Relaxed surfaces of TiV19O20 (P-1)

Miller indices refer to the conventional cell with roughly a = 6.8 Å, b = 8.1 Å, c = 8.1 Å, alpha = 69.1°, beta = 94.8°, gamma = 104.7°. A slab's termination, or an adsorbate's site, needn't be the most stable one. Unless it was free, the lattice is the bulk crystal's, which may come from another functional.

A (132) slab with H2O added as an adsorbate (2 H, 81 O, 4 Ti and 76 V atoms), relaxed in r2SCAN+U with the first 40 atoms held:
163
Lattice="12.261 0 0 -6.1164 15.3203 0 0 0 21.2493" pbc="T T F"
Ti 1.568 10.699 5.982
O 6.137 0 6.143
V 7.692 1.528 6.149
V 7.662 4.532 6.115
V -1.532 4.59 6.106
O 3.105 6.114 6.131
V 7.697 7.626 6.112
V -1.465 7.672 6.119
V 4.642 7.674 6.111
V 4.601 10.707 6.118
O -3.029 12.246 6.129
O 6.139 12.217 6.067
V 4.593 13.746 6.098
V -1.507 13.769 6.099
V 1.535 1.536 6.156
V 4.58 1.495 6.184
V 10.756 1.471 6.188
O 6.12 3.021 6.217
O 9.227 3.038 6.181
O -0.007 3.067 6.199
O 3.102 3.051 6.157
V 1.568 4.569 6.174
V 4.642 4.627 6.171
O 0.032 6.106 6.164
O 6.173 6.119 6.211
V 1.586 7.617 6.166
O -3.016 9.17 6.198
O 0.064 9.174 6.178
O 3.053 9.189 6.193
O 6.184 9.194 6.18
V -1.49 10.725 6.172
V 7.708 10.716 6.157
O 0.068 12.213 6.154
O 3.035 12.232 6.19
V -4.615 13.766 6.181
V 1.528 13.789 6.205
O -6.1 15.292 6.167
O -3.057 15.288 6.181
O 3.08 15.291 6.178
O 9.218 6.112 6.348
O 4.596 7.622 8.23
O 4.588 10.675 8.239
V 6.14 12.174 8.214
O -1.456 13.731 8.218
O 4.656 13.77 8.211
V 6.154 -0.001 8.264
O 1.6 1.494 8.284
O 7.703 1.513 8.267
O 10.775 1.495 8.306
V 0.063 3.03 8.309
V 3.131 3.024 8.277
V 9.277 3.019 8.292
V 6.208 3.073 8.314
O -1.511 4.573 8.291
O 1.596 4.556 8.3
O 4.65 4.564 8.295
O 7.73 4.592 8.262
V 0.028 6.062 8.272
V 3.101 6.091 8.269
V 6.161 6.129 8.322
Ti 9.231 6.096 8.305
O -1.528 7.598 8.275
O 1.545 7.602 8.283
O 7.704 7.616 8.292
V 0.022 9.137 8.302
V -3.073 9.161 8.315
V 3.041 9.16 8.329
V 6.125 9.156 8.287
O -1.503 10.668 8.291
O 7.689 10.683 8.277
V -3.022 12.208 8.26
V 0.067 12.167 8.302
V 3.083 12.229 8.316
O -4.578 13.719 8.292
O 1.546 13.779 8.312
V -3.038 15.228 8.29
V -6.071 15.31 8.312
V 3.119 15.289 8.308
O 4.631 1.499 8.365
O 1.563 10.672 8.395
V 7.708 1.433 10.436
O 9.232 6.063 10.405
V 4.659 10.652 10.432
O -2.999 12.213 10.445
O 6.18 12.203 10.366
V -1.432 13.72 10.434
V 4.695 13.711 10.425
V 1.574 1.492 10.501
Ti 4.649 1.46 10.474
V 10.765 1.462 10.494
O 0.013 3 10.471
O 3.115 2.983 10.476
O 6.133 2.968 10.502
O 9.224 2.992 10.483
V -1.528 4.533 10.492
V 1.54 4.53 10.461
V 4.594 4.54 10.483
V 7.661 4.482 10.452
O 6.163 6.05 10.49
O 0.006 6.064 10.486
O 3.093 6.063 10.457
V 1.559 7.568 10.459
V 4.633 7.594 10.454
V 7.71 7.567 10.494
V -1.475 7.651 10.474
O 3.092 9.11 10.546
O 6.204 9.11 10.455
O -3.052 9.153 10.534
O 0.066 9.157 10.469
V -1.485 10.67 10.485
V 1.606 10.703 10.542
V 7.693 10.723 10.451
O 0.06 12.196 10.474
O 3.152 12.203 10.501
V -4.531 13.736 10.457
V 1.62 13.73 10.475
O -6.054 15.266 10.492
O -2.982 15.281 10.485
O 0.044 15.267 10.45
O 3.152 15.254 10.526
O 4.639 1.451 12.434
O 7.692 1.441 12.526
O 7.747 4.551 12.53
O 1.574 1.44 12.619
O 10.769 1.431 12.622
V 9.205 2.934 12.637
V 0.021 2.976 12.587
V 3.133 2.978 12.623
O -1.493 4.51 12.606
O 1.612 4.49 12.578
O 4.635 4.526 12.591
V 0.067 6.02 12.61
V 6.178 6.041 12.622
V 3.116 6.1 12.57
V 9.282 6.061 12.588
O -1.453 7.589 12.58
O 1.595 7.588 12.608
O 4.672 7.605 12.584
O 7.725 7.577 12.611
V 0.107 9.106 12.578
V 6.221 9.125 12.567
O -1.467 10.624 12.622
O 4.689 10.681 12.551
O 7.706 10.687 12.601
V -2.985 12.142 12.554
V 0.044 12.162 12.589
V 3.121 12.172 12.62
O -4.542 13.666 12.585
O -1.49 13.703 12.55
O 1.561 13.686 12.586
O 4.678 13.666 12.555
V -3.037 15.188 12.626
V 3.111 15.214 12.648
V 6.161 15.225 12.609
V 6.223 3.046 12.67
V -2.999 9.11 12.656
V 3.156 9.144 12.661
O 1.601 10.66 12.698
V 0.053 15.258 12.663
Ti 6.192 12.183 12.772
O 6.173 0.047 14.852
H 6.307 0.984 15.099
H 0.823 14.902 15.217

A (132) slab with H2O added as an adsorbate (2 H, 81 O, 4 Ti and 76 V atoms), relaxed in r2SCAN+U with the first 40 atoms held:
163
Lattice="12.261 0 0 -6.1164 15.3203 0 0 0 21.2493" pbc="T T F"
Ti 1.568 10.699 5.982
O 6.137 0 6.143
V 7.692 1.528 6.149
V 7.662 4.532 6.115
V -1.532 4.59 6.106
O 3.105 6.114 6.131
V 7.697 7.626 6.112
V -1.465 7.672 6.119
V 4.642 7.674 6.111
V 4.601 10.707 6.118
O -3.029 12.246 6.129
O 6.139 12.217 6.067
V 4.593 13.746 6.098
V -1.507 13.769 6.099
V 1.535 1.536 6.156
V 4.58 1.495 6.184
V 10.756 1.471 6.188
O 6.12 3.021 6.217
O 9.227 3.038 6.181
O -0.007 3.067 6.199
O 3.102 3.051 6.157
V 1.568 4.569 6.174
V 4.642 4.627 6.171
O 0.032 6.106 6.164
O 6.173 6.119 6.211
V 1.586 7.617 6.166
O -3.016 9.17 6.198
O 0.064 9.174 6.178
O 3.053 9.189 6.193
O 6.184 9.194 6.18
V -1.49 10.725 6.172
V 7.708 10.716 6.157
O 0.068 12.213 6.154
O 3.035 12.232 6.19
V -4.615 13.766 6.181
V 1.528 13.789 6.205
O -6.1 15.292 6.167
O -3.057 15.288 6.181
O 3.08 15.291 6.178
O 9.218 6.112 6.348
O 4.597 7.621 8.232
O 4.588 10.675 8.239
V 6.141 12.175 8.216
O -1.456 13.73 8.213
O 4.656 13.771 8.212
V 6.151 0 8.267
O 1.599 1.495 8.28
O 7.703 1.514 8.268
O 10.775 1.495 8.309
V 0.064 3.028 8.307
V 3.131 3.024 8.275
V 9.277 3.019 8.286
V 6.208 3.072 8.314
O -1.511 4.574 8.295
O 1.595 4.558 8.299
O 4.651 4.565 8.3
O 7.731 4.593 8.267
V 0.028 6.063 8.27
V 3.101 6.092 8.268
V 6.161 6.13 8.32
Ti 9.231 6.097 8.302
O -1.528 7.598 8.274
O 1.546 7.602 8.282
O 7.705 7.616 8.294
V 0.022 9.138 8.3
V -3.073 9.163 8.314
V 3.042 9.161 8.328
V 6.125 9.158 8.286
O -1.503 10.667 8.288
O 7.69 10.682 8.276
V -3.02 12.21 8.262
V 0.067 12.169 8.304
V 3.083 12.231 8.315
O -4.578 13.72 8.289
O 1.546 13.781 8.306
V -3.038 15.227 8.291
V -6.069 15.31 8.311
V 3.118 15.289 8.309
O 4.633 1.504 8.361
O 1.564 10.671 8.387
V 7.708 1.425 10.436
O 9.229 6.061 10.406
V 4.661 10.655 10.432
V 7.695 10.727 10.449
O -2.997 12.213 10.445
O 6.181 12.202 10.364
V -1.428 13.726 10.437
V 4.698 13.71 10.429
Ti 4.646 1.429 10.473
V 1.579 1.489 10.5
V 10.769 1.463 10.5
O 0.011 3.006 10.467
O 3.118 2.985 10.47
O 6.132 2.966 10.502
O 9.221 2.999 10.471
V -1.525 4.537 10.49
V 1.541 4.531 10.455
V 4.595 4.537 10.488
V 7.657 4.481 10.452
O 6.165 6.047 10.487
O 0.007 6.065 10.485
O 3.097 6.062 10.455
V 1.561 7.57 10.456
V 4.635 7.596 10.454
V 7.712 7.571 10.493
V -1.473 7.654 10.47
O 3.096 9.107 10.545
O 6.205 9.109 10.454
O -3.052 9.151 10.531
O 0.068 9.154 10.464
V -1.482 10.675 10.482
V 1.608 10.705 10.537
O 0.062 12.191 10.477
O 3.153 12.205 10.499
V -4.527 13.737 10.456
V 1.614 13.736 10.474
O -6.057 15.27 10.492
O -2.989 15.277 10.469
O 0.049 15.271 10.453
O 3.159 15.259 10.531
O 4.649 1.457 12.428
O 7.71 1.449 12.534
O -1.477 13.711 12.532
O 10.771 1.435 12.642
O 1.565 1.461 12.607
V 9.234 2.927 12.585
V 0.032 2.978 12.576
V 3.129 2.964 12.6
V 6.218 3.01 12.642
O -1.494 4.514 12.616
O 1.617 4.494 12.579
O 4.641 4.52 12.615
O 7.747 4.541 12.554
V 0.072 6.028 12.605
V 6.177 6.05 12.596
V 3.115 6.103 12.56
V 9.287 6.07 12.569
O -1.453 7.592 12.58
O 1.597 7.59 12.606
O 4.677 7.604 12.589
O 7.726 7.576 12.615
V 0.109 9.122 12.571
V 6.226 9.135 12.563
O -1.466 10.627 12.615
O 4.695 10.685 12.554
O 7.709 10.694 12.595
V -2.976 12.159 12.559
V 0.048 12.188 12.612
V 3.121 12.177 12.62
O -4.548 13.661 12.578
O 1.574 13.684 12.561
O 4.684 13.666 12.564
V 6.176 15.228 12.609
V -2.996 9.123 12.651
V 3.158 9.152 12.657
O 1.608 10.659 12.689
V -3.025 15.204 12.692
V 3.098 15.198 12.655
Ti 6.198 12.191 12.776
V 0.068 15.255 12.767
O -2.74 15.299 14.854
H -1.754 15.316 14.93
H -3.014 14.503 15.328

A (132) slab (80 O, 4 Ti and 76 V atoms), relaxed in r2SCAN+U with the first 40 atoms held:
160
Lattice="12.261 0 0 -6.1164 15.3203 0 0 0 21.2493" pbc="T T F"
Ti 1.568 10.699 5.982
O 6.137 0 6.143
V 7.692 1.528 6.149
V 7.662 4.532 6.115
V -1.532 4.59 6.106
O 3.105 6.114 6.131
V 7.697 7.626 6.112
V -1.465 7.672 6.119
V 4.642 7.674 6.111
V 4.601 10.707 6.118
O -3.029 12.246 6.129
O 6.139 12.217 6.067
V 4.593 13.746 6.098
V -1.507 13.769 6.099
V 1.535 1.536 6.156
V 4.58 1.495 6.184
V 10.756 1.471 6.188
O 6.12 3.021 6.217
O 9.227 3.038 6.181
O -0.007 3.067 6.199
O 3.102 3.051 6.157
V 1.568 4.569 6.174
V 4.642 4.627 6.171
O 0.032 6.106 6.164
O 6.173 6.119 6.211
V 1.586 7.617 6.166
O -3.016 9.17 6.198
O 0.064 9.174 6.178
O 3.053 9.189 6.193
O 6.184 9.194 6.18
V -1.49 10.725 6.172
V 7.708 10.716 6.157
O 0.068 12.213 6.154
O 3.035 12.232 6.19
V -4.615 13.766 6.181
V 1.528 13.789 6.205
O -6.1 15.292 6.167
O -3.057 15.288 6.181
O 3.08 15.291 6.178
O 9.218 6.112 6.348
O 4.596 7.622 8.231
O 4.588 10.675 8.239
V 6.141 12.175 8.215
O -1.456 13.732 8.217
O 4.656 13.771 8.212
V 6.154 -0.001 8.266
O 1.6 1.495 8.283
O 7.702 1.514 8.269
O 10.775 1.496 8.308
V 0.063 3.029 8.308
V 3.13 3.026 8.276
V 9.277 3.02 8.288
V 6.21 3.075 8.311
O -1.511 4.574 8.294
O 1.596 4.558 8.299
O 4.651 4.565 8.295
O 7.731 4.593 8.266
V 0.028 6.062 8.271
V 3.101 6.092 8.269
V 6.161 6.13 8.321
Ti 9.231 6.098 8.302
O -1.528 7.598 8.274
O 1.545 7.602 8.282
O 7.705 7.617 8.294
V 0.022 9.137 8.3
V -3.073 9.162 8.314
V 3.042 9.161 8.329
V 6.125 9.158 8.287
O -1.503 10.668 8.289
O 7.69 10.683 8.278
V -3.021 12.209 8.263
V 0.067 12.168 8.302
V 3.083 12.23 8.315
O -4.577 13.721 8.292
O 1.546 13.781 8.308
V -3.038 15.228 8.289
V -6.07 15.31 8.311
V 3.119 15.29 8.308
O 4.633 1.501 8.356
O 1.563 10.672 8.388
V 7.708 1.43 10.437
O 9.231 6.062 10.407
V 4.66 10.655 10.433
O -2.998 12.215 10.449
O 6.18 12.204 10.362
V -1.429 13.722 10.433
V 4.696 13.711 10.428
V 1.577 1.492 10.498
Ti 4.645 1.455 10.459
V 10.768 1.463 10.498
O 0.012 3.003 10.47
O 3.115 2.986 10.471
O 6.135 2.97 10.497
O 9.22 2.996 10.474
V -1.525 4.535 10.49
V 1.541 4.531 10.459
V 4.593 4.541 10.482
V 7.659 4.485 10.454
O 6.165 6.049 10.488
O 0.005 6.065 10.486
O 3.095 6.064 10.457
V 1.559 7.569 10.456
V 4.634 7.596 10.454
V 7.712 7.57 10.494
V -1.474 7.653 10.471
O 3.093 9.109 10.545
O 6.205 9.111 10.455
O -3.052 9.153 10.532
O 0.067 9.155 10.465
V -1.484 10.673 10.482
V 1.607 10.704 10.537
V 7.694 10.726 10.451
O 0.06 12.195 10.475
O 3.151 12.205 10.5
V -4.53 13.736 10.458
V 1.618 13.732 10.472
O -6.055 15.269 10.493
O -2.983 15.28 10.486
O 0.046 15.27 10.465
O 3.155 15.259 10.53
O 4.646 1.455 12.413
O 7.699 1.446 12.537
O 7.747 4.543 12.55
O -1.482 13.714 12.543
O 1.574 1.442 12.611
O 10.769 1.433 12.635
V 9.228 2.93 12.597
V 0.035 2.977 12.586
V 3.136 2.969 12.631
V 6.211 3.024 12.648
O -1.493 4.509 12.612
O 1.615 4.491 12.575
O 4.641 4.524 12.596
V 0.072 6.024 12.608
V 6.177 6.049 12.607
V 3.116 6.099 12.569
V 9.286 6.069 12.577
O -1.453 7.591 12.579
O 1.594 7.588 12.604
O 4.675 7.606 12.586
O 7.726 7.577 12.614
V 0.107 9.115 12.574
V 6.223 9.133 12.565
O -1.467 10.628 12.616
O 4.688 10.683 12.553
O 7.71 10.693 12.601
V -2.981 12.155 12.564
V 0.047 12.174 12.602
V 3.12 12.176 12.621
O -4.539 13.673 12.585
O 1.561 13.691 12.569
O 4.677 13.669 12.561
V -3.032 15.197 12.641
V 6.165 15.226 12.612
V -2.997 9.119 12.653
V 3.156 9.147 12.659
O 1.603 10.661 12.688
V 3.1 15.202 12.653
V 0.054 15.263 12.689
Ti 6.196 12.187 12.774
